Relaxed structures from a DFT study of CH3C(CH)O adsorbed on Si-terminated NiSi2(111)

They can include metastable forms and reference structures, such as a clean host or a free molecule. Learned potentials proposed many of the starting structures, and made any amorphous part.

A slab (C3H4Ni36OSi72), relaxed in rev-vdW-DF2 with the first 54 atoms held:
116
Lattice="11.5344 0 0 -5.7672 9.9891 0 0 0 27.5" pbc="T T F"
Si 0 2.22 6
Si 3.845 2.22 6
Si 7.69 2.22 6
Si -1.922 5.55 6
Si 1.922 5.55 6
Si 5.767 5.55 6
Si -3.845 8.879 6
Si 0 8.879 6
Si 3.845 8.879 6
Ni 1.922 1.11 6.785
Ni 5.767 1.11 6.785
Ni 9.612 1.11 6.785
Ni 0 4.44 6.785
Ni 3.845 4.44 6.785
Ni 7.69 4.44 6.785
Ni -1.922 7.769 6.785
Ni 1.922 7.769 6.785
Ni 5.767 7.769 6.785
Si 0 0 7.57
Si 3.845 0 7.57
Si 7.69 0 7.57
Si -1.922 3.33 7.57
Si 1.922 3.33 7.57
Si 5.767 3.33 7.57
Si -3.845 6.659 7.57
Si 0 6.659 7.57
Si 3.845 6.659 7.57
Si 1.922 1.11 9.139
Si 5.767 1.11 9.139
Si 9.612 1.11 9.139
Si 0 4.44 9.139
Si 3.845 4.44 9.139
Si 7.69 4.44 9.139
Si -1.922 7.769 9.139
Si 1.922 7.769 9.139
Si 5.767 7.769 9.139
Ni 0 0 9.924
Ni 3.845 0 9.924
Ni 7.69 0 9.924
Ni -1.922 3.33 9.924
Ni 1.922 3.33 9.924
Ni 5.767 3.33 9.924
Ni -3.845 6.659 9.924
Ni 0 6.659 9.924
Ni 3.845 6.659 9.924
Si 0 2.22 10.709
Si 3.845 2.22 10.709
Si 7.69 2.22 10.709
Si -1.922 5.55 10.709
Si 1.922 5.55 10.709
Si 5.767 5.55 10.709
Si -3.845 8.879 10.709
Si 0 8.879 10.709
Si 3.845 8.879 10.709
Si -1.895 3.314 12.278
Si 1.944 3.298 12.266
Si 5.798 3.312 12.28
Si -3.816 6.642 12.28
Si 0.029 6.634 12.277
Si 3.881 6.639 12.276
Si -5.731 9.986 12.272
Si -1.89 9.97 12.271
Si 1.96 9.979 12.277
Ni 1.953 5.499 13.033
Ni 3.899 8.876 13.044
Ni 0.021 2.211 13.093
Ni 3.87 2.194 13.055
Ni 7.724 2.201 13.067
Ni -1.89 5.53 13.06
Ni 5.798 5.53 13.065
Ni -3.808 8.871 13.057
Ni 0.033 8.863 13.057
Si 1.971 7.735 13.738
Si 5.8 1.094 13.837
Si -1.888 7.748 13.844
Si 1.946 1.097 13.866
Si 9.637 1.09 13.89
Si 0.03 4.434 13.899
Si 3.879 4.409 13.852
Si 7.727 4.42 13.866
Si 5.812 7.754 13.854
Si 3.885 2.176 15.437
Si 1.992 5.481 15.426
Si 0.083 8.84 15.446
Si -3.781 8.865 15.441
Si 3.93 8.855 15.443
Si 0.012 2.22 15.483
Si 7.734 2.193 15.481
Si -1.88 5.525 15.467
Si 5.817 5.522 15.454
Ni 2.047 7.686 15.958
Ni 5.808 1.073 16.122
Ni -1.855 7.749 16.134
Ni 1.941 1.1 16.176
Ni 9.624 1.071 16.208
Ni 3.908 4.38 16.16
Ni 7.736 4.417 16.168
Ni 0.042 4.464 16.225
Ni 5.853 7.745 16.163
Si -1.881 3.308 16.937
Si 1.962 3.328 16.896
Si 5.818 3.276 16.889
Si -3.768 6.643 16.891
Si 3.891 6.631 16.874
Si 1.915 9.824 16.948
Si -5.744 9.959 16.891
Si -1.881 9.966 16.884
Si 0.142 6.757 16.957
O 0.323 7.245 18.568
C 1.593 9.336 18.716
C 0.964 8.245 19.241
H 7.773 0.028 19.469
C 0.878 7.994 20.717
H 1.346 7.026 20.955
H -0.176 7.928 21.027
H 1.375 8.785 21.29

A slab (C3H4Ni36OSi72), relaxed in rev-vdW-DF2 with the first 54 atoms held:
116
Lattice="11.5344 0 0 -5.7672 9.9891 0 0 0 27.5" pbc="T T F"
Si 0 2.22 6
Si 3.845 2.22 6
Si 7.69 2.22 6
Si -1.922 5.55 6
Si 1.922 5.55 6
Si 5.767 5.55 6
Si -3.845 8.879 6
Si 0 8.879 6
Si 3.845 8.879 6
Ni 1.922 1.11 6.785
Ni 5.767 1.11 6.785
Ni 9.612 1.11 6.785
Ni 0 4.44 6.785
Ni 3.845 4.44 6.785
Ni 7.69 4.44 6.785
Ni -1.922 7.769 6.785
Ni 1.922 7.769 6.785
Ni 5.767 7.769 6.785
Si 0 0 7.57
Si 3.845 0 7.57
Si 7.69 0 7.57
Si -1.922 3.33 7.57
Si 1.922 3.33 7.57
Si 5.767 3.33 7.57
Si -3.845 6.659 7.57
Si 0 6.659 7.57
Si 3.845 6.659 7.57
Si 1.922 1.11 9.139
Si 5.767 1.11 9.139
Si 9.612 1.11 9.139
Si 0 4.44 9.139
Si 3.845 4.44 9.139
Si 7.69 4.44 9.139
Si -1.922 7.769 9.139
Si 1.922 7.769 9.139
Si 5.767 7.769 9.139
Ni 0 0 9.924
Ni 3.845 0 9.924
Ni 7.69 0 9.924
Ni -1.922 3.33 9.924
Ni 1.922 3.33 9.924
Ni 5.767 3.33 9.924
Ni -3.845 6.659 9.924
Ni 0 6.659 9.924
Ni 3.845 6.659 9.924
Si 0 2.22 10.709
Si 3.845 2.22 10.709
Si 7.69 2.22 10.709
Si -1.922 5.55 10.709
Si 1.922 5.55 10.709
Si 5.767 5.55 10.709
Si -3.845 8.879 10.709
Si 0 8.879 10.709
Si 3.845 8.879 10.709
Si -1.894 3.324 12.269
Si 1.957 3.305 12.272
Si 5.801 3.31 12.272
Si -3.812 6.641 12.269
Si 0.032 6.645 12.284
Si 3.874 6.638 12.268
Si -5.738 9.97 12.269
Si -1.887 9.962 12.278
Si 1.955 9.969 12.275
Ni 5.8 5.532 13.046
Ni 0.021 2.206 13.053
Ni 3.889 2.193 13.072
Ni 7.731 2.204 13.06
Ni -1.895 5.538 13.08
Ni 1.961 5.515 13.064
Ni -3.817 8.855 13.053
Ni 0.039 8.864 13.086
Ni 3.88 8.856 13.058
Si 1.949 1.088 13.817
Si 9.649 1.085 13.85
Si 1.965 7.734 13.847
Si 5.804 7.744 13.848
Si 5.821 1.089 13.865
Si 0.03 4.42 13.855
Si 3.887 4.414 13.858
Si 7.72 4.421 13.861
Si -1.89 7.761 13.873
Si 0.04 2.197 15.43
Si 3.909 2.179 15.438
Si 7.76 2.199 15.421
Si 1.973 5.48 15.447
Si 5.81 5.565 15.415
Si -3.824 8.835 15.44
Si 3.897 8.843 15.429
Si -1.897 5.529 15.465
Si 0.078 8.825 15.482
Ni 1.963 1.082 16.099
Ni 1.991 7.681 16.148
Ni 5.878 1.054 16.169
Ni 9.664 1.085 16.159
Ni 0.031 4.407 16.164
Ni 3.915 4.379 16.178
Ni 7.693 4.406 16.176
Ni -1.886 7.765 16.184
Ni 5.804 7.752 16.167
Si 3.874 0.014 16.868
Si -1.892 3.305 16.9
Si 1.96 3.286 16.897
Si 5.788 3.272 16.916
Si -3.81 6.634 16.916
Si 0.036 6.627 16.907
Si 3.911 6.596 16.889
Si 2.044 9.877 16.907
Si -5.701 9.974 16.887
C 6.005 1.798 18.159
O 4.05 0.452 18.554
H 6.97 2.006 18.648
C 5.14 1.081 18.987
C 5.387 0.885 20.447
H -0.202 9.806 20.652
H 6.24 1.474 20.801
H 4.483 1.169 21.009
